Relaxed crystal structures

La2MnCrO6 (P21/c), relaxed in r2SCAN:
{"group": "P2_1/c", "cell": {"a": 7.779, "b": 5.528, "c": 5.539, "beta": 89.7}, "sites": [["La", "4e", 0.2507, 0.9944, 0.028], ["Mn", "2c", 0, 0.5, 0], ["Cr", "2d", 0.5, 0.5, 0], ["O", "4e", 0.251, 0.0719, 0.4909], ["O", "4e", 0.0374, 0.7308, 0.2891], ["O", "4e", 0.4621, 0.7238, 0.2765]]}

LaCrN2 (Fdd2), relaxed in r2SCAN:
{"group": "Fdd2", "cell": {"a": 8.604, "b": 7.607, "c": 6.93}, "sites": [["La", "8a", 0, 0, 0.5], ["Cr", "8a", 0, 0, -0.0167], ["N", "16b", 0.2146, 0.0444, 0.0825]]}

LaCrSe2Cl (Cmcm), relaxed in r2SCAN:
{"group": "Cmcm", "cell": {"a": 3.929, "b": 12.562, "c": 9.739}, "sites": [["La", "4c", 0, 0.239, 0.25], ["Cr", "4a", 0, 0, 0], ["Cl", "4c", 0, 0.9062, 0.25], ["Se", "8f", 0, 0.6324, 0.0511]]}

La2Cr2O3S2 (I4/mmm), relaxed in r2SCAN:
{"group": "I4/mmm", "cell": {"a": 4.029, "c": 18.224}, "sites": [["La", "4e", 0.5, 0.5, 0.1816], ["Cr", "4c", 0.5, 0, 0], ["S", "4e", 0, 0, 0.0933], ["O", "4d", 0.5, 0, 0.25], ["O", "2b", 0.5, 0.5, 0]]}
